Relaxed surfaces of Li2ZnGeTeS3 (P1)

Miller indices refer to the conventional cell with roughly a = 5.7 Å, b = 5.7 Å, c = 6.8 Å, alpha = 115.0°, beta = 115.0°, gamma = 90.0°. A slab's termination, or an adsorbate's site, needn't be the most stable one. Unless it was free, the lattice is the bulk crystal's, which may come from another functional.

A (010) slab (3 Ge, 6 Li, 9 S, 3 Te and 3 Zn atoms), relaxed in r2SCAN+rVV10 with the first 8 atoms held:
24
Lattice="5.6764 0 0 2.8119 6.1098 0 0 0 28.3145" pbc="T T F"
Li 5.712 2.033 12.161
S 4.378 4.016 12.601
Li 5.652 6.03 12.92
S 1.756 1.844 13.969
Ge 3.112 3.581 14.388
Te 7.295 5.555 14.985
Zn 5.978 1.431 15.749
S 4.417 3.138 16.153
S 4.177 0.776 7.353
Li 2.555 5.006 7.876
Li 5.22 2.732 8.124
S 4.563 4.883 9.027
Ge 3.125 0.545 9.251
Te 1.647 2.597 9.743
Zn 3.061 4.557 10.836
S 4.385 0.182 11.076
Li 5.668 5.068 17.142
S 1.512 0.894 17.618
Li 2.957 2.73 18.143
S 7.455 4.723 18.777
Ge 0.266 0.367 19.458
Zn 5.715 4.388 20.166
Te 4.44 2.207 20.355
S 4.408 5.951 21.095

A (01-1) slab (6 Ge, 12 Li, 18 S, 6 Te and 6 Zn atoms), relaxed in r2SCAN+rVV10 with the first 22 atoms held:
48
Lattice="6.5532 0 0 1.6831 10.2551 0 0 0 29.8388" pbc="T T F"
Te 0.622 1.676 11.611
Te 4.74 6.804 11.611
Li 4.549 2.18 12.323
Li 2.114 7.308 12.323
S 1.374 5.052 13.115
S 5.492 10.18 13.115
Zn 1.621 0.496 13.702
Zn 5.739 5.623 13.702
S 4.583 3.673 14.24
S 2.148 8.801 14.24
Ge 2.461 4.067 14.811
Ge 6.579 9.194 14.811
S 1.454 2.144 15.365
S 5.572 7.272 15.365
Li 5.843 2.862 16.12
Li 3.408 7.989 16.12
Te 4.736 0.517 16.804
Te 2.301 5.645 16.804
Li 2.11 1.021 17.516
Li 6.228 6.149 17.516
S 5.488 3.893 18.308
S 3.053 9.021 18.308
S 6.285 1.025 7.797
S 4.043 6.222 7.908
Li 5.578 8.057 8.327
Zn 4.409 1.59 8.876
S 7.166 4.836 8.952
Zn 2.073 6.589 8.96
S 4.612 10.087 9.012
Ge 0.761 0.186 9.541
Ge 5.078 5.233 9.629
S 7.915 8.461 10.013
S 3.926 3.37 10.146
Li 1.722 4.02 10.957
Li 5.789 9.211 11.017
Zn 7.417 9.452 18.893
Zn 3.34 4.506 18.988
S 2.137 2.532 19.327
S 6.191 7.582 19.458
Ge 6.573 2.901 20.01
Ge 4.068 8.066 20.105
S 5.556 0.927 20.41
S 3.131 6.11 20.612
Li 3.349 1.468 21.098
Li 7.359 6.315 21.195
Te 6.506 3.887 22.308
Te 4.102 9.414 22.261
Li 0.323 0.949 22.365

A (011) slab (4 Ge, 8 Li, 12 S, 4 Te and 4 Zn atoms), relaxed in r2SCAN+rVV10 with the first 13 atoms held:
32
Lattice="5.6764 0 0 2.8127 10.3988 0 0 0 25.6517" pbc="T T F"
S 1.755 1.915 10.56
Li 5.652 10.122 10.573
S 4.378 8.205 11.268
S 4.416 4.104 11.846
Li 5.712 6.257 11.842
Zn 5.977 2.415 12.318
Te 4.482 0.307 12.609
Ge 3.112 8.689 13.042
Li 2.84 4.775 13.529
S 7.432 6.966 13.516
S 1.566 2.858 14.224
Li 2.9 0.91 14.799
S 4.417 9.155 14.802
Ge 6.637 8.173 7.132
S 4.523 7.533 7.521
Li 5.15 5.24 7.875
S 4.215 3.098 8.23
Li 5.622 1.331 8.938
S 7.253 9.552 8.879
Zn 3.136 7.88 9.347
Te 1.629 5.696 9.602
Ge 3.129 3.629 10.019
Zn 6.022 7.561 15.238
Te 4.54 5.376 15.797
Ge 5.962 3.244 16.021
S 4.74 1.401 16.377
Li 3.123 9.731 16.701
S 7.025 8.249 17.237
Li 2.159 5.769 17.453
Zn 2.927 1.574 17.716
S 1.579 3.398 17.858
Te 5.348 9.526 18.509

A (10-2) slab (4 Ge, 8 Li, 12 S, 4 Te and 4 Zn atoms), relaxed in r2SCAN+rVV10 with the first 12 atoms held:
32
Lattice="5.8531 0 0 2.7321 10.0267 0 0 0 25.7495" pbc="T T F"
Li 0.411 1.235 10.897
S 1.868 3.269 10.873
S 4.534 9.35 11.46
Zn 3.188 7.528 12.007
S 4.407 5.538 12.264
Ge 3.116 3.755 12.673
Te 4.638 1.753 13.077
Li 5.838 9.614 13.462
S 7.722 8.105 13.846
Li 6.265 6.071 13.871
S 1.803 4.159 14.433
Zn 6.31 2.337 14.98
Te 0.908 3.023 7.299
Li 0.26 0.297 7.755
S 4.646 8.603 7.818
Li 3.891 6.402 8.206
S 4.888 4.123 8.482
Zn 3.068 2.712 8.952
S 4.332 0.763 9.284
Ge 5.821 8.964 9.612
Te 7.39 6.95 10.033
Li 5.88 4.758 10.539
S 1.716 0.342 15.288
Ge 3.133 8.607 15.638
Te 4.609 6.523 16.108
Li 3.045 4.206 16.429
Li 3.603 0.732 16.766
S 4.968 2.727 16.872
Zn 6.784 6.96 17.427
S 7.773 8.967 17.462
S 1.596 4.981 18.222
Ge 5.273 4.326 18.479

A (12-2) slab (5 Ge, 10 Li, 15 S, 5 Te and 5 Zn atoms), relaxed in r2SCAN+rVV10 with the first 13 atoms held:
40
Lattice="6.5532 0 0 -0.7559 10.474 0 0 0 26.4636" pbc="T T F"
Li 3.688 3.738 11.29
S 1.908 8.282 11.407
Li 4.073 7.285 11.707
S 3.653 1.491 12.214
Ge 5.776 0.866 12.515
S 4.428 5.304 13.096
Zn 0.062 4.517 13.322
Te 5.179 8.982 13.464
Li 1.253 8.191 13.832
S 0.229 2.261 13.95
Li 2.394 1.264 14.249
S 1.218 5.944 14.757
Ge 3.341 5.319 15.058
S 1.218 3.227 6.984
Ge 2.887 2.454 7.923
S 1.979 7.01 8.002
Te 2.467 10.44 8.141
Zn 3.856 5.99 8.652
S 4.401 3.795 8.837
Li 0.02 2.82 9.041
Li 5.022 9.797 9.124
S 5.328 7.477 9.588
Ge 0.934 6.895 9.94
S 0.322 0.886 10.54
Zn 2.528 0.036 10.75
Te 1.046 4.534 10.895
S 1.998 9.713 15.634
Zn 4.184 9.011 15.898
Te 3.388 2.988 16.071
Li 6.039 2.216 16.263
S 4.46 6.717 16.401
Li 0.085 5.629 17.016
S 5.395 10.404 17.284
Ge 0.965 9.711 17.658
Zn 1.739 2.622 18.095
S -0.194 3.57 18.249
Li 3.537 6.949 18.553
Li 5.067 1.554 18.774
Te 0.919 7.508 18.902
S 2.663 0.772 19.001

A (01-2) slab (4 Ge, 8 Li, 12 S, 4 Te and 4 Zn atoms), relaxed in r2SCAN+rVV10 with the first 12 atoms held:
32
Lattice="5.6764 0 0 2.8105 10.0633 0 0 0 26.0659" pbc="T T F"
S 1.701 4.095 11.085
Li 5.657 5.905 11.251
Te 7.24 8.12 11.754
Li 2.786 0.127 12.202
S 4.362 1.928 12.406
Ge 3.058 3.699 12.827
S 4.324 5.491 13.239
Zn 3.058 7.38 13.749
S 4.512 9.166 14.139
Li 5.658 0.913 14.305
Te 1.564 3.127 14.809
Li 5.597 5.198 15.257
S 6.671 4.859 7.537
S 7.433 8.828 7.916
Zn 6.173 6.955 8.21
Te 4.915 3.367 8.379
Li 3.183 0.555 8.48
Li 2.813 4.891 9.136
S 4.248 6.821 9.391
Ge 3.036 8.651 9.767
S 1.449 0.428 10.121
Zn 5.848 2.407 10.656
S 7.173 7.017 15.43
Ge 5.831 8.76 15.948
S 4.336 0.498 16.218
Zn 3.132 2.342 16.871
S 4.415 4.249 17.225
Li 2.932 6.24 17.315
Li 0.215 0.217 17.997
Ge 6.561 4.267 17.956
Te 4.742 8.169 18.136
S 1.457 2.174 18.474

A (11-2) slab (4 Ge, 8 Li, 12 S, 4 Te and 4 Zn atoms), relaxed in r2SCAN+rVV10 with the first 11 atoms held:
32
Lattice="6.5765 0 0 0.0421 8.1529 0 0 0 27.092" pbc="T T F"
Li 6.174 1.689 12.496
Li 2.401 3.933 12.54
Ge 6.053 6.091 12.625
Zn 2.786 8.017 12.777
S 1.605 6.061 13.319
S 5.031 7.921 13.396
Te 4.922 3.964 13.453
S 1.819 1.828 13.639
Li 2.07 5.628 15.751
Li 4.874 7.872 15.794
Ge 1.907 1.877 15.88
S 3.734 2.486 7.128
Ge 3.617 2.231 9.171
Li 6.555 0.058 9.297
Li 3.746 5.856 9.467
Zn 0.329 3.942 9.989
Te 2.525 0.066 10.136
S 5.71 2.078 10.151
S 2.554 3.983 10.22
S 5.99 6.027 10.354
Zn 5.239 3.842 16.044
S 4.048 1.851 16.491
S 0.903 3.699 16.69
Te 0.774 7.96 16.787
S 4.316 5.755 16.918
Li 4.166 1.449 18.843
Li 1.185 3.842 19.119
Zn 1.537 7.194 19.106
Ge 4.537 5.7 19.186
S 3.571 7.577 19.943
S 0.066 5.754 19.962
Te 3.618 3.64 20.327

A (11-2) slab (8 Ge, 16 Li, 24 S, 8 Te and 8 Zn atoms), relaxed in r2SCAN+rVV10 with the first 22 atoms held:
64
Lattice="8.153 0 0 -0.0679 13.1529 0 0 0 27.2775" pbc="T T F"
Li 1.687 0.411 12.496
Li 3.912 4.195 12.54
Li 1.653 6.988 12.496
Li 3.878 10.772 12.54
Ge 6.088 0.555 12.625
Ge 6.054 7.132 12.625
Zn 7.997 3.832 12.777
Zn 7.963 10.408 12.777
S 6.035 5.002 13.319
S 6.002 11.579 13.319
S 7.912 1.587 13.396
S 7.879 8.163 13.396
Te 3.956 1.675 13.453
Te 3.922 8.251 13.453
S 1.804 4.767 13.639
S 1.77 11.343 13.639
Li 7.863 1.743 15.794
Li 5.604 4.535 15.751
Li 7.829 8.319 15.794
Li 5.57 11.112 15.751
Ge 1.853 4.679 15.88
Ge 1.819 11.256 15.88
S 2.46 9.491 7.115
Ge 2.219 3.008 8.911
Ge 2.189 9.57 9.165
Li -0.014 6.613 9.421
Li 0.039 0.028 9.473
Li 5.806 9.461 9.48
Li 5.898 2.941 9.848
Zn 3.917 6.288 10.011
Zn 3.846 12.851 10.008
S 2.089 0.93 10.08
S 2.044 7.482 10.127
Te 0.008 10.621 10.135
Te 0.095 4.074 10.155
S 3.927 4.078 10.174
S 3.929 10.631 10.223
S 6.006 0.624 10.367
S 5.981 7.236 10.366
Zn 3.832 1.381 16.056
Zn 3.772 7.958 16.063
S 1.813 2.557 16.522
S 1.785 9.125 16.519
S 3.663 5.69 16.656
S 3.638 12.286 16.665
Te 7.966 5.895 16.833
Te 7.893 12.42 16.794
S 5.737 2.342 16.907
S 5.682 8.871 16.942
Li 1.349 2.61 18.88
Li 1.236 8.814 18.919
S 0.866 6.335 18.954
Li 3.36 5.503 19.081
Zn 7.063 11.692 19.117
Li 3.678 12.176 19.113
Ge 5.627 2.167 19.191
Ge 5.49 8.752 19.238
Zn 7.071 5.322 19.753
S 5.709 0.051 19.932
S 5.304 6.628 19.943
S 7.465 3.143 19.995
S 7.385 9.668 19.994
Te 3.558 3.04 20.328
Te 3.425 9.764 20.276

A (011) slab (8 Ge, 16 Li, 24 S, 8 Te and 8 Zn atoms), relaxed in r2SCAN+rVV10 with the first 22 atoms held:
64
Lattice="10.7725 0 0 -2.9642 10.959 0 0 0 26.0845" pbc="T T F"
Li 9.765 2.667 11.005
S 0.824 4.285 10.993
Li 8.283 8.146 11.005
S -0.658 9.765 10.993
S 7.582 3.395 11.7
S 6.1 8.875 11.7
Li 6.049 1.599 12.275
S 3.632 2.288 12.278
Li 4.567 7.079 12.275
S 2.15 7.767 12.278
Zn 2.41 0.34 12.751
Zn 0.927 5.82 12.751
Te -0.015 1.233 13.042
Te -1.497 6.712 13.042
Ge 7.718 4.744 13.475
Ge 6.236 10.223 13.475
S 7.183 0.124 13.949
S 5.701 5.604 13.949
Li 3.869 3.985 13.961
Li 2.387 9.465 13.961
S 1.686 4.714 14.656
S 0.204 10.193 14.656
Te -1.828 9.389 6.687
Ge 8.211 1.225 7.53
S 6.983 3.078 7.917
Ge 7.457 7.981 7.932
S 5.359 8.496 8.1
Li 4.899 1.898 8.231
Li 3.426 7.076 8.301
S 2.589 2.194 8.658
S 1.194 7.682 8.669
Li 1.257 0.214 9.077
S 9.624 0.979 9.335
S 8.18 6.395 9.282
Li -0.132 5.891 9.363
Zn 6.821 4.465 9.741
Zn 5.373 10.088 9.857
Te 2.9 10.908 10.018
Te 4.41 5.36 10.103
Ge 2.822 3.365 10.453
Ge 1.353 8.881 10.453
Li -1.427 8.462 15.025
Li 0.032 2.883 15.164
S 8.424 3.579 15.274
S 7.029 9.163 15.277
Zn 5.958 7.16 15.627
Zn 7.581 1.438 15.82
Te 3.432 8.095 16.153
Te 4.78 2.465 16.261
Ge 1.698 6.211 16.349
Ge 3.14 0.498 16.465
S -0.426 6.84 16.661
S 1.16 1.454 16.951
Li 8.688 5.108 17.058
Zn 2.517 3.244 17.282
Li 6.969 10.647 17.254
S 6.812 6.428 17.707
S 8.017 0.787 17.853
Li 3.174 10.415 17.935
Li 4.422 6.269 18.134
Zn -0.72 8.56 18.092
S 2.236 5.199 18.283
S 0.71 10.285 18.293
Te 7.641 8.385 18.951

A (02-1) slab (4 Ge, 8 Li, 12 S, 4 Te and 4 Zn atoms), relaxed in r2SCAN+rVV10 with the first 12 atoms held:
32
Lattice="5.6764 0 0 -0.0532 10.5112 0 0 0 25.8635" pbc="T T F"
Li 2.787 5.648 11.299
Ge 0.247 2.795 11.415
Zn 3.113 0.256 11.582
Li -0.018 7.866 11.644
S 1.552 1.561 12.753
Te 4.43 4.243 12.885
S 4.325 9.397 12.979
S 1.703 6.835 13.141
Li 5.652 0.501 14.223
Ge 3.059 8.159 14.34
Zn 0.248 5.62 14.506
Li 2.848 2.719 14.568
S 4.429 9.048 7.011
S 2.012 6.363 7.259
Ge 3.205 7.917 8.293
Li 5.44 0.008 8.508
Zn 0.584 5.988 8.872
Li 3.668 3.801 9.266
S 4.365 6.581 9.846
Te 1.668 9.3 9.923
S 1.417 4.054 9.981
S 4.508 1.601 10.177
S 4.324 6.859 15.646
S 1.506 4.213 15.837
Te 1.587 9.458 16.021
S 4.597 1.83 16.093
Zn 2.809 0.995 17.133
Li 3.123 5.34 17.077
Ge 0.253 3.194 17.42
Li 0.077 7.31 17.477
S 1.494 1.886 18.674
Te 4.985 4.983 18.944

A (101) slab (8 Ge, 16 Li, 24 S, 8 Te and 8 Zn atoms), relaxed in r2SCAN+rVV10 with the first 22 atoms held:
64
Lattice="5.8531 0 0 -0.3931 19.9628 0 0 0 26.2071" pbc="T T F"
Zn 2.796 7.705 11.23
Zn -0.327 17.686 11.23
Te 1.124 9.668 11.562
Te 3.854 19.65 11.562
Li 0.02 1.867 12.077
Li 2.75 11.848 12.077
S 4.016 3.542 12.323
S 0.893 13.523 12.323
Li 5.445 5.469 12.44
Li 2.322 15.45 12.44
S 4.142 7.377 13.104
S 1.018 17.358 13.104
Ge 5.455 9.131 13.532
Ge 2.332 19.112 13.532
S 1.477 0.976 13.906
S 4.207 10.957 13.906
Zn 2.797 2.878 14.216
Zn 5.527 12.859 14.216
Te 1.125 4.841 14.549
Te 3.855 14.823 14.549
Li 2.751 7.021 15.064
Li 5.48 17.003 15.064
S 4.065 17.076 7.077
S 4.671 0.654 7.692
S 1.484 10.568 7.733
Ge 5.055 18.611 8.035
Te 4.065 4.431 8.39
Te 0.926 14.398 8.378
Ge 1.861 8.492 8.451
Zn 5.574 2.424 8.818
Zn 2.403 12.352 8.782
Li 2.709 16.429 8.973
Li 5.673 6.604 9.138
Li 2.782 0.347 9.332
S 3.964 8.391 9.298
Li 5.403 10.344 9.291
S 0.941 18.369 9.327
S 1.468 2.166 10.184
S 4.157 12.17 10.19
Ge 5.458 13.988 10.539
Ge 2.731 4.01 10.564
S 1.444 5.805 10.849
S 4.188 15.801 10.869
S 0.883 8.73 15.255
S 3.637 18.69 15.284
Li 2.415 10.547 15.56
Li 5.624 0.593 15.764
S 4.172 2.494 16.054
S 1.041 12.497 16.087
Ge 5.511 4.245 16.59
Ge 2.356 14.288 16.563
Zn 1.994 18.282 16.831
S 4.275 6.076 16.874
S 1.095 16.111 16.881
Zn 5.606 7.964 17.217
Li 2.24 1.997 17.678
Li 5.028 12.255 17.699
Te 3.47 9.465 17.827
Te 0.372 19.605 18.102
S 0.859 3.844 18.338
Li 2.321 5.76 18.274
Li 5.039 15.795 18.268
S 3.529 13.941 18.369
S 1.625 8.05 18.627
